Relaxed structures from a DFT study of Ge on As's site at the coherent twin boundary on (111) in BAs (F-43m); a rotation twin

They can include metastable forms, forms that only their symmetry keeps from distorting, and reference structures, such as a clean host or a free molecule. Many lattices were held, and may come from another functional. Learned potentials proposed many of the starting structures, and made any amorphous part.

A periodic cell with the fault and a point defect at one site (143 As, 144 B and 1 Ge atoms, charge -1), relaxed in r2SCAN:
288
Lattice="10.1538 -5.8623 0 0 11.7246 0 0 0 33.2042" pbc="T T T"
As 5.075 -2.931 2.055
As 8.46 -2.932 2.056
As -0.001 0 2.057
As 3.384 0 2.056
As 6.768 0 2.057
As 1.692 2.931 2.056
As 5.077 2.931 2.055
As 8.461 2.931 2.056
As -0.001 5.861 2.055
As 3.384 5.862 2.057
As 6.768 5.862 2.056
As 1.691 8.793 2.056
B 6.766 -3.907 2.744
B 1.692 -0.978 2.747
B 5.076 -0.977 2.747
B 8.461 -0.978 2.747
B -0.001 1.954 2.747
B 3.386 1.955 2.744
B 6.769 1.954 2.747
B 1.692 4.885 2.747
B 5.077 4.885 2.747
B 8.46 4.885 2.747
B -0.001 7.814 2.744
B 3.384 7.816 2.747
As 6.767 -3.908 4.816
As 1.691 -0.977 4.82
As 5.076 -0.977 4.821
As 8.461 -0.978 4.821
As -0.001 1.953 4.82
As 3.385 1.955 4.816
As 6.769 1.954 4.821
As 1.692 4.884 4.821
As 5.077 4.885 4.821
As 8.462 4.886 4.82
As -0.001 7.815 4.816
As 3.383 7.817 4.821
B 8.455 -4.882 5.508
B 3.383 -1.954 5.511
B 6.768 -1.955 5.509
B 1.698 0.98 5.508
B 5.077 0.978 5.509
B 8.462 0.976 5.509
B 0 3.907 5.511
B 3.385 3.908 5.509
B 6.77 3.909 5.511
B 1.691 6.839 5.509
B 5.076 6.84 5.509
B 0 9.764 5.508
As 8.471 -4.891 7.577
As 3.381 -1.953 7.585
As 6.771 -1.956 7.582
As 1.682 0.971 7.577
As 5.074 0.976 7.582
As 8.462 0.98 7.582
As -0.001 3.905 7.585
As 3.382 3.906 7.582
As 6.772 3.91 7.585
As 1.691 6.842 7.582
As 5.079 6.839 7.582
As 0 9.782 7.577
B 5.075 -2.93 8.271
B 8.46 -2.937 8.273
B 0 0 8.267
B 3.38 0.003 8.273
B 6.769 0 8.27
B 1.693 2.926 8.273
B 5.078 2.932 8.271
B 8.467 2.933 8.273
B 0 5.861 8.271
B 3.384 5.862 8.27
B 6.773 5.866 8.273
B 1.687 8.796 8.273
As 5.075 -2.929 10.366
As 8.455 -2.94 10.37
Ge 0 0.001 10.361
As 3.38 0.011 10.37
As 6.77 0.001 10.366
As 1.699 2.923 10.37
As 5.079 2.933 10.366
As 8.473 2.93 10.37
As 0 5.86 10.366
As 3.385 5.863 10.366
As 6.774 5.873 10.37
As 1.681 8.792 10.37
B 8.46 -4.884 11.057
B 3.38 -1.951 11.052
B 6.769 -1.949 11.053
B 1.694 0.978 11.056
B 5.081 0.975 11.053
B 8.458 0.975 11.053
B 0 3.903 11.053
B 3.385 3.913 11.053
B 6.774 3.911 11.052
B 1.696 6.837 11.053
B 5.073 6.838 11.053
B 0 9.77 11.057
As 8.457 -4.881 13.115
As 3.383 -1.952 13.123
As 6.769 -1.955 13.125
As 1.698 0.98 13.115
As 5.076 0.979 13.125
As 8.463 0.978 13.125
As 0 3.906 13.123
As 3.386 3.908 13.125
As 6.772 3.91 13.123
As 1.691 6.84 13.125
As 5.078 6.841 13.125
As 0 9.765 13.115
B 6.771 -3.909 13.822
B 1.689 -0.975 13.812
B 5.077 -0.976 13.815
B 8.462 -0.977 13.815
B 0 1.951 13.812
B 3.383 1.954 13.822
B 6.77 1.955 13.815
B 1.692 4.886 13.815
B 5.078 4.886 13.815
B 8.465 4.888 13.812
B 0 7.819 13.822
B 3.385 7.817 13.815
As 6.767 -3.906 15.89
As 1.692 -0.976 15.884
As 5.077 -0.976 15.888
As 8.462 -0.977 15.888
As 0.001 1.954 15.884
As 3.388 1.956 15.89
As 6.77 1.956 15.888
As 1.693 4.886 15.888
As 5.078 4.886 15.888
As 8.463 4.887 15.884
As 0 7.815 15.89
As 3.385 7.818 15.888
B 5.076 -2.93 16.583
B 8.462 -2.931 16.58
B 0 0.001 16.579
B 3.384 0.001 16.58
B 6.769 0.001 16.58
B 1.692 2.931 16.58
B 5.078 2.933 16.583
B 8.462 2.933 16.58
B 0 5.862 16.583
B 3.385 5.863 16.58
B 6.77 5.863 16.58
B 1.692 8.795 16.58
As 5.076 -2.93 18.654
As 8.462 -2.931 18.652
As 0.001 0.001 18.651
As 3.385 0.001 18.653
As 6.77 0.001 18.652
As 1.693 2.932 18.652
As 5.079 2.933 18.654
As 8.462 2.932 18.653
As 0.001 5.862 18.654
As 3.385 5.863 18.652
As 6.77 5.863 18.653
As 1.693 8.795 18.653
B 8.462 -4.885 19.345
B 3.384 -1.953 19.347
B 6.769 -1.953 19.345
B 1.692 0.978 19.345
B 5.077 0.978 19.345
B 8.462 0.978 19.345
B 0 3.908 19.347
B 3.385 3.909 19.345
B 6.77 3.909 19.347
B 1.692 6.84 19.345
B 5.077 6.84 19.345
B 0 9.772 19.345
As 8.462 -4.885 21.417
As 3.384 -1.953 21.418
As 6.769 -1.954 21.418
As 1.693 0.978 21.417
As 5.077 0.978 21.418
As 8.462 0.978 21.418
As 0 3.908 21.418
As 3.385 3.909 21.418
As 6.77 3.909 21.418
As 1.692 6.84 21.418
As 5.077 6.84 21.418
As 0 9.771 21.418
B 6.769 -3.908 22.11
B 1.692 -0.976 22.11
B 5.077 -0.976 22.11
B 8.461 -0.977 22.11
B 0 1.954 22.11
B 3.385 1.955 22.11
B 6.769 1.955 22.11
B 1.692 4.886 22.11
B 5.077 4.886 22.11
B 8.462 4.886 22.11
B 0 7.817 22.11
B 3.384 7.817 22.11
As 6.769 -3.908 24.181
As 1.692 -0.977 24.181
As 5.076 -0.977 24.181
As 8.461 -0.977 24.181
As 0 1.954 24.181
As 3.384 1.954 24.181
As 6.769 1.954 24.181
As 1.692 4.885 24.181
As 5.077 4.885 24.181
As 8.461 4.885 24.181
As 0 7.817 24.181
As 3.384 7.817 24.181
B 5.076 -2.931 24.874
B 8.461 -2.931 24.874
B 0 0 24.874
B 3.384 0 24.874
B 6.769 0 24.874
B 1.692 2.931 24.874
B 5.076 2.931 24.874
B 8.461 2.931 24.874
B -0.001 5.862 24.874
B 3.384 5.862 24.874
B 6.769 5.862 24.874
B 1.692 8.793 24.874
As 5.076 -2.932 26.968
As 8.461 -2.932 26.968
As -0.001 -0.001 26.968
As 3.384 0 26.968
As 6.768 0 26.968
As 10.153 0 26.968
As 1.691 2.931 26.968
As 5.076 2.931 26.968
As 8.461 2.931 26.968
As 3.384 5.862 26.968
As 6.768 5.862 26.968
As 1.691 8.793 26.968
B 6.768 -3.909 27.664
B 1.691 -0.977 27.665
B 5.076 -0.977 27.664
B 8.461 -0.977 27.664
B -0.001 1.954 27.664
B 3.384 1.954 27.664
B 6.768 1.954 27.664
B 1.691 4.885 27.664
B 5.076 4.885 27.664
B 8.461 4.885 27.665
B -0.001 7.816 27.665
B 3.384 7.816 27.664
As 10.152 -3.909 29.733
As 5.075 -0.978 29.733
As 8.46 -0.978 29.733
As 3.383 1.953 29.733
As 6.768 1.953 29.733
As 10.152 1.953 29.733
As 1.691 4.884 29.733
As 5.075 4.884 29.733
As 8.46 4.884 29.733
As 3.383 7.816 29.733
As 6.768 7.816 29.733
As 1.691 10.747 29.733
B 6.768 -1.955 30.424
B 10.153 -1.955 30.424
B 1.691 0.976 30.424
B 5.076 0.976 30.424
B 8.46 0.976 30.424
B 3.383 3.908 30.424
B 6.768 3.908 30.424
B 10.153 3.907 30.424
B 1.691 6.838 30.424
B 5.076 6.839 30.424
B 8.46 6.839 30.424
B 3.383 9.77 30.424
As 6.768 -1.955 32.497
As 10.153 -1.955 32.496
As 1.691 0.976 32.497
As 5.076 0.976 32.497
As 8.46 0.976 32.497
As 3.384 3.908 32.497
As 6.768 3.908 32.496
As 10.153 3.908 32.497
As 1.691 6.838 32.497
As 5.075 6.839 32.496
As 8.46 6.839 32.497
As 3.383 9.77 32.496
B 8.46 -2.932 33.187
B 3.384 -0.001 33.187
B 6.768 -0.001 33.188
B 10.153 -0.002 33.187
B 1.691 2.931 33.187
B 5.077 2.931 33.187
B 8.46 2.93 33.187
B 3.384 5.862 33.188
B 6.768 5.862 33.187
B 10.153 5.862 33.188
B 1.691 8.793 33.187
B 5.075 8.793 33.187

A periodic cell with the fault and a point defect at one site (143 As, 144 B and 1 Ge atoms, charge -1), relaxed in r2SCAN:
288
Lattice="10.1538 -5.8623 0 0 11.7246 0 0 0 33.2042" pbc="T T T"
As 5.076 -2.931 2.057
As 8.46 -2.931 2.052
As 0.001 0.001 2.057
As 3.383 0.001 2.057
As 6.769 0 2.057
As 1.692 2.93 2.057
As 5.078 2.932 2.052
As 8.462 2.931 2.057
As 0 5.862 2.057
As 3.384 5.862 2.057
As 6.77 5.862 2.057
As 1.692 8.792 2.052
B 6.769 -3.907 2.746
B 10.148 -3.905 2.745
B 5.076 -0.977 2.747
B 8.461 -0.977 2.746
B 3.391 1.958 2.745
B 6.769 1.955 2.746
B 1.692 4.885 2.747
B 5.078 4.885 2.746
B 8.462 4.886 2.747
B 0.001 7.816 2.746
B 3.384 7.816 2.746
B 1.692 10.741 2.745
As 6.772 -3.909 4.82
As 1.692 -0.966 4.816
As 5.075 -0.976 4.821
As 8.464 -0.979 4.82
As 0.01 1.948 4.816
As 3.374 1.948 4.816
As 6.766 1.953 4.82
As 1.692 4.883 4.821
As 5.074 4.883 4.82
As 8.463 4.886 4.821
As 0 7.82 4.82
As 3.384 7.82 4.82
B 8.465 -4.883 5.51
B 3.381 -1.951 5.51
B 6.769 -1.954 5.507
B 1.692 0.977 5.503
B 5.073 0.979 5.51
B 8.461 0.977 5.505
B 0 3.904 5.51
B 3.384 3.904 5.51
B 6.769 3.908 5.507
B 1.692 6.84 5.507
B 5.077 6.84 5.505
B 0.003 9.773 5.51
As 6.771 -1.955 7.58
As 3.39 -1.945 7.584
Ge 1.692 0.977 7.577
As 5.072 0.968 7.584
As 8.461 0.977 7.578
As 0.01 3.909 7.584
As 3.374 3.909 7.584
As 6.766 3.907 7.58
As 10.147 3.917 7.584
As 1.692 6.842 7.58
As 5.077 6.84 7.578
As 8.465 6.83 7.584
B 8.466 -2.933 8.263
B 3.387 -0.001 8.268
B 6.774 0.002 8.261
B 10.149 0.003 8.261
B 1.692 2.935 8.268
B 5.072 2.929 8.263
B 8.461 2.926 8.261
B 3.389 5.866 8.261
B 6.764 5.865 8.261
B 10.151 5.861 8.268
B 1.692 8.799 8.263
B 5.077 8.788 8.261
As 5.076 -2.931 10.358
As 8.465 -2.933 10.359
As 3.386 -0.001 10.352
As 6.769 0.001 10.358
As 1.692 2.934 10.352
As 5.074 2.93 10.359
As 8.462 2.932 10.358
As 0 5.862 10.358
As 3.385 5.862 10.358
As 6.769 5.863 10.358
As 10.152 5.862 10.352
As 1.692 8.798 10.36
B 3.385 -1.951 11.058
B 6.771 -1.955 11.054
B 1.692 0.977 11.053
B 5.074 0.975 11.058
B 8.461 0.977 11.055
B 0.003 3.908 11.058
B 3.381 3.908 11.058
B 6.767 3.907 11.054
B 10.152 3.912 11.058
B 1.692 6.842 11.054
B 5.077 6.84 11.055
B 8.463 6.837 11.058
As 8.461 -4.884 13.125
As 3.384 -1.955 13.124
As 6.769 -1.954 13.124
As 10.153 -1.953 13.124
As 1.692 0.978 13.119
As 5.078 0.978 13.125
As 8.461 0.977 13.125
As 3.385 3.909 13.125
As 6.769 3.909 13.124
As 1.692 6.84 13.124
As 5.077 6.84 13.124
As 0 9.77 13.125
B 6.769 -3.908 13.818
B 1.692 -0.976 13.816
B 5.076 -0.977 13.817
B 8.461 -0.977 13.818
B 0 1.954 13.816
B 3.384 1.954 13.816
B 6.769 1.955 13.818
B 1.692 4.886 13.817
B 5.077 4.886 13.818
B 8.461 4.886 13.817
B 0 7.817 13.818
B 3.384 7.817 13.818
As 6.768 -3.907 15.889
As 1.692 -0.977 15.888
As 5.077 -0.977 15.889
As 8.461 -0.976 15.889
As 0 1.955 15.888
As 3.385 1.955 15.888
As 6.769 1.955 15.889
As 1.692 4.886 15.888
As 5.077 4.886 15.889
As 8.461 4.886 15.889
As 0 7.816 15.889
As 3.384 7.816 15.889
B 5.076 -2.931 16.582
B 8.461 -2.931 16.582
B 0 0 16.581
B 3.384 0 16.581
B 6.769 0 16.582
B 1.692 2.931 16.581
B 5.077 2.932 16.582
B 8.461 2.931 16.582
B 0 5.862 16.582
B 3.384 5.862 16.582
B 6.769 5.863 16.582
B 1.692 8.794 16.582
As 5.077 -2.931 18.654
As 8.461 -2.931 18.654
As 0 0 18.653
As 3.384 0 18.653
As 6.769 0 18.654
As 1.692 2.932 18.653
As 5.077 2.932 18.654
As 8.461 2.932 18.654
As 0 5.863 18.654
As 3.384 5.863 18.654
As 6.769 5.863 18.654
As 1.692 8.794 18.654
B 8.461 -4.885 19.347
B 3.384 -1.954 19.346
B 6.769 -1.954 19.347
B 1.692 0.977 19.346
B 5.076 0.977 19.346
B 8.461 0.977 19.347
B 0 3.908 19.346
B 3.384 3.908 19.346
B 6.769 3.909 19.347
B 1.692 6.84 19.347
B 5.077 6.84 19.347
B 0 9.771 19.346
As 8.461 -4.885 21.419
As 3.384 -1.954 21.419
As 6.769 -1.954 21.419
As 1.692 0.977 21.418
As 5.077 0.977 21.419
As 8.461 0.977 21.419
As 0 3.908 21.419
As 3.384 3.908 21.419
As 6.769 3.909 21.419
As 1.692 6.84 21.419
As 5.077 6.84 21.419
As 0 9.771 21.419
B 6.769 -3.908 22.111
B 1.692 -0.977 22.111
B 5.077 -0.977 22.111
B 8.461 -0.977 22.111
B 0 1.954 22.111
B 3.384 1.954 22.111
B 6.769 1.954 22.111
B 1.692 4.885 22.111
B 5.077 4.885 22.111
B 8.461 4.885 22.111
B 0 7.817 22.111
B 3.384 7.817 22.111
As 6.769 -3.908 24.182
As 1.692 -0.977 24.182
As 5.077 -0.977 24.182
As 8.462 -0.977 24.182
As 0 1.954 24.182
As 3.385 1.954 24.182
As 6.769 1.954 24.182
As 1.692 4.885 24.182
As 5.077 4.885 24.182
As 8.462 4.885 24.182
As 0 7.816 24.182
As 3.385 7.816 24.182
B 5.077 -2.931 24.875
B 8.462 -2.931 24.874
B 0 0 24.874
B 3.385 0 24.874
B 6.769 0 24.875
B 1.692 2.931 24.874
B 5.077 2.931 24.875
B 8.462 2.931 24.875
B 0 5.862 24.875
B 3.385 5.862 24.875
B 6.769 5.862 24.875
B 1.692 8.793 24.875
As 5.077 -2.931 26.968
As 8.462 -2.931 26.968
As 0 0 26.968
As 3.385 0 26.968
As 6.769 0 26.968
As 1.692 2.931 26.968
As 5.077 2.931 26.968
As 8.462 2.931 26.968
As 0 5.862 26.968
As 3.385 5.862 26.968
As 6.769 5.862 26.968
As 1.692 8.793 26.968
B 6.769 -3.908 27.665
B 1.693 -0.977 27.665
B 5.077 -0.977 27.664
B 8.462 -0.977 27.665
B 0 1.954 27.665
B 3.385 1.954 27.665
B 6.77 1.954 27.665
B 1.693 4.885 27.664
B 5.077 4.885 27.665
B 8.462 4.885 27.664
B 0 7.816 27.665
B 3.385 7.816 27.665
As 6.769 -3.908 29.734
As 1.692 -0.977 29.734
As 5.077 -0.977 29.733
As 8.462 -0.977 29.734
As 0 1.954 29.734
As 3.385 1.954 29.734
As 6.769 1.954 29.734
As 1.692 4.885 29.733
As 5.077 4.885 29.734
As 8.462 4.885 29.733
As 0 7.816 29.734
As 3.385 7.816 29.734
B 8.462 -4.886 30.424
B 3.385 -1.954 30.424
B 6.769 -1.954 30.423
B 1.693 0.977 30.425
B 5.077 0.977 30.424
B 8.462 0.977 30.424
B 0 3.908 30.424
B 3.385 3.908 30.424
B 6.77 3.908 30.423
B 1.693 6.838 30.423
B 5.077 6.839 30.424
B 0 9.77 30.424
As 8.462 -4.885 32.497
As 3.384 -1.954 32.497
As 6.768 -1.954 32.496
As 1.692 0.977 32.498
As 5.077 0.977 32.497
As 8.462 0.977 32.497
As 0 3.908 32.497
As 3.385 3.908 32.497
As 6.77 3.909 32.496
As 1.692 6.838 32.496
As 5.077 6.839 32.497
As 0 9.77 32.497
B 5.077 -2.931 33.187
B 8.46 -2.93 33.185
B 0 0 33.188
B 3.385 0 33.188
B 6.769 0 33.187
B 1.692 2.932 33.188
B 5.079 2.932 33.185
B 8.462 2.931 33.187
B 0 5.862 33.187
B 3.385 5.862 33.187
B 6.77 5.862 33.187
B 1.692 8.791 33.185

A periodic cell with the fault and a point defect at one site (143 As, 144 B and 1 Ge atoms, charge -1), relaxed in r2SCAN:
288
Lattice="10.1538 -5.8623 0 0 11.7246 0 0 0 33.2042" pbc="T T T"
As 5.076 -2.931 2.055
As 8.461 -2.932 2.056
As -0.001 -0.001 2.056
As 3.384 0 2.056
As 6.769 0 2.055
As 1.692 2.93 2.056
As 5.077 2.93 2.056
As 8.462 2.93 2.055
As 0 5.861 2.055
As 3.384 5.861 2.055
As 6.769 5.862 2.055
As 1.692 8.793 2.056
B 6.768 -3.909 2.746
B 1.692 -0.978 2.747
B 5.077 -0.977 2.746
B 8.461 -0.977 2.746
B 0 1.954 2.747
B 3.384 1.954 2.747
B 6.77 1.954 2.746
B 1.692 4.885 2.746
B 5.077 4.885 2.746
B 8.461 4.885 2.746
B 0 7.815 2.746
B 3.384 7.815 2.746
As 6.768 -3.908 4.818
As 1.691 -0.978 4.819
As 5.076 -0.977 4.819
As 8.461 -0.978 4.818
As -0.001 1.953 4.82
As 3.384 1.953 4.82
As 6.769 1.954 4.819
As 1.692 4.885 4.819
As 5.077 4.885 4.818
As 8.461 4.885 4.819
As -0.001 7.815 4.819
As 3.384 7.816 4.818
B 8.46 -4.885 5.509
B 6.769 -1.954 5.51
B 10.152 -1.954 5.509
B 1.692 0.977 5.512
B 5.078 0.978 5.509
B 8.461 0.976 5.51
B 3.386 3.909 5.508
B 6.769 3.908 5.51
B 1.692 6.839 5.509
B 5.076 6.839 5.509
B 0 9.769 5.509
B 3.384 9.769 5.509
As 3.384 -1.954 7.58
As 6.769 -1.955 7.582
As 1.692 0.977 7.583
As 5.076 0.976 7.58
As 8.461 0.976 7.582
As 0 3.908 7.58
As 3.384 3.908 7.579
As 6.768 3.908 7.582
As 10.152 3.908 7.58
As 1.692 6.84 7.582
As 5.076 6.839 7.582
As 8.46 6.838 7.58
B 5.076 -2.932 8.272
B 8.462 -2.932 8.272
B 3.389 -0.003 8.271
B 6.769 0 8.272
B 1.692 2.937 8.271
B 5.076 2.93 8.272
B 8.461 2.93 8.272
B 0 5.862 8.272
B 3.384 5.862 8.272
B 6.768 5.862 8.272
B 10.148 5.859 8.271
B 1.691 8.794 8.272
As 5.074 -2.929 10.368
As 8.463 -2.932 10.368
As 0.009 0.006 10.364
As 3.374 0.006 10.364
As 6.766 0.002 10.368
As 1.692 2.92 10.364
As 5.074 2.93 10.368
As 8.464 2.933 10.368
As -0.001 5.859 10.368
As 3.384 5.86 10.368
As 6.771 5.864 10.368
As 1.692 8.796 10.368
B 8.464 -4.887 11.061
B 6.769 -1.954 11.059
B 3.383 -1.95 11.062
B 1.691 0.977 11.058
B 5.072 0.976 11.062
B 8.461 0.977 11.059
B 0.003 3.905 11.062
B 3.381 3.906 11.062
B 6.768 3.908 11.059
B 1.691 6.84 11.059
B 5.076 6.84 11.059
B 0 9.775 11.062
As 8.466 -4.875 13.134
As 6.766 -1.952 13.13
As 10.148 -1.963 13.135
Ge 1.692 0.977 13.131
As 5.071 0.987 13.135
As 8.461 0.977 13.13
As 3.39 3.9 13.134
As 6.771 3.909 13.13
As 1.692 6.838 13.13
As 5.076 6.84 13.13
As 0.01 9.771 13.135
As 3.373 9.77 13.135
B 10.152 -3.908 13.818
B 5.072 -0.974 13.812
B 8.461 -0.973 13.812
B 3.385 1.956 13.817
B 6.772 1.952 13.812
B 10.15 1.953 13.812
B 1.691 4.881 13.812
B 5.076 4.89 13.812
B 8.464 4.888 13.812
B 3.388 7.815 13.812
B 6.765 7.815 13.812
B 1.691 10.746 13.818
As 6.77 -3.907 15.888
As 10.148 -3.904 15.879
As 5.074 -0.975 15.886
As 8.46 -0.978 15.888
As 3.39 1.958 15.879
As 6.768 1.956 15.888
As 1.692 4.883 15.886
As 5.077 4.885 15.887
As 8.463 4.887 15.886
As 0.001 7.817 15.888
As 3.383 7.817 15.887
As 1.692 10.742 15.88
B 5.076 -2.93 16.578
B 8.462 -2.931 16.586
B 0.003 0.002 16.575
B 3.381 0.003 16.575
B 6.768 0.001 16.578
B 1.692 2.927 16.575
B 5.075 2.931 16.586
B 8.461 2.932 16.578
B 0 5.862 16.578
B 3.384 5.863 16.577
B 6.769 5.863 16.578
B 1.692 8.795 16.586
As 0 0.001 18.648
As 3.384 0.001 18.648
As 1.692 2.931 18.648
As 5.076 -2.93 18.651
As 8.458 -2.929 18.654
As 6.768 0 18.651
As 5.08 2.933 18.654
As 8.462 2.932 18.651
As 0 5.862 18.651
As 3.384 5.862 18.651
As 6.769 5.863 18.651
As 1.692 8.79 18.654
B 8.461 -4.885 19.344
B 3.384 -1.953 19.344
B 6.767 -1.953 19.347
B 1.692 0.977 19.343
B 5.076 0.978 19.344
B 8.461 0.977 19.343
B 0 3.908 19.344
B 3.384 3.908 19.344
B 6.77 3.909 19.346
B 1.692 6.838 19.347
B 5.076 6.839 19.343
B 0 9.771 19.344
As 8.462 -4.885 21.416
As 3.385 -1.954 21.416
As 6.768 -1.953 21.417
As 1.692 0.977 21.415
As 5.077 0.977 21.416
As 8.461 0.977 21.416
As 0 3.908 21.416
As 3.384 3.908 21.416
As 6.771 3.909 21.417
As 1.692 6.838 21.418
As 5.077 6.839 21.416
As 0 9.771 21.416
B 6.769 -3.908 22.109
B 1.692 -0.977 22.108
B 5.076 -0.977 22.11
B 8.461 -0.977 22.109
B 0 1.954 22.108
B 3.384 1.954 22.109
B 6.769 1.954 22.109
B 1.692 4.884 22.11
B 5.077 4.885 22.109
B 8.462 4.886 22.11
B 0 7.816 22.109
B 3.384 7.816 22.109
As 6.769 -3.908 24.179
As 1.692 -0.977 24.179
As 5.076 -0.977 24.18
As 8.461 -0.977 24.18
As 0 1.954 24.179
As 3.385 1.954 24.179
As 6.769 1.954 24.179
As 1.692 4.884 24.181
As 5.077 4.885 24.18
As 8.462 4.886 24.18
As 0 7.816 24.179
As 3.385 7.816 24.179
B 5.077 -2.931 24.873
B 8.461 -2.932 24.873
B 0 0 24.873
B 3.384 0 24.874
B 6.769 0 24.873
B 1.692 2.93 24.874
B 5.077 2.931 24.873
B 8.461 2.931 24.873
B 0 5.862 24.873
B 3.384 5.862 24.873
B 6.769 5.862 24.873
B 1.692 8.793 24.873
As 5.077 -2.932 26.967
As 8.462 -2.932 26.966
As 0 0 26.966
As 3.385 0 26.967
As 6.77 -0.001 26.967
As 1.692 2.931 26.967
As 5.077 2.931 26.966
As 8.462 2.931 26.967
As 0 5.862 26.967
As 3.385 5.862 26.967
As 6.769 5.862 26.967
As 1.692 8.793 26.966
B 6.77 -3.909 27.664
B 1.693 -0.977 27.664
B 5.077 -0.977 27.664
B 8.462 -0.978 27.664
B 0 1.954 27.664
B 3.385 1.954 27.664
B 6.77 1.954 27.664
B 1.693 4.885 27.664
B 5.077 4.885 27.664
B 8.462 4.885 27.664
B 0 7.816 27.664
B 3.385 7.816 27.664
As 6.77 -3.909 29.732
As 1.693 -0.978 29.732
As 5.077 -0.978 29.732
As 8.462 -0.978 29.732
As 0 1.954 29.732
As 3.385 1.954 29.732
As 6.77 1.953 29.732
As 1.692 4.885 29.732
As 5.077 4.884 29.732
As 8.462 4.884 29.732
As 0 7.816 29.732
As 3.385 7.816 29.732
B 8.462 -4.886 30.423
B 3.385 -1.955 30.424
B 6.77 -1.955 30.424
B 1.693 0.976 30.424
B 5.077 0.976 30.423
B 8.462 0.976 30.423
B 0 3.908 30.424
B 3.385 3.908 30.424
B 6.77 3.908 30.423
B 1.693 6.839 30.423
B 5.077 6.839 30.423
B 0.001 9.77 30.424
As 8.462 -4.886 32.496
As 3.384 -1.955 32.496
As 6.769 -1.955 32.496
As 1.692 0.976 32.496
As 5.077 0.977 32.495
As 8.461 0.976 32.495
As 0 3.907 32.496
As 3.384 3.907 32.496
As 6.769 3.907 32.495
As 1.692 6.839 32.495
As 5.077 6.839 32.495
As 0 9.77 32.496
B 5.077 -2.932 33.186
B 8.461 -2.932 33.187
B 0 -0.001 33.187
B 3.385 0 33.187
B 6.769 -0.001 33.187
B 1.692 2.931 33.187
B 5.077 2.931 33.187
B 8.462 2.931 33.187
B 0 5.861 33.186
B 3.385 5.862 33.187
B 6.769 5.862 33.186
B 1.692 8.793 33.187
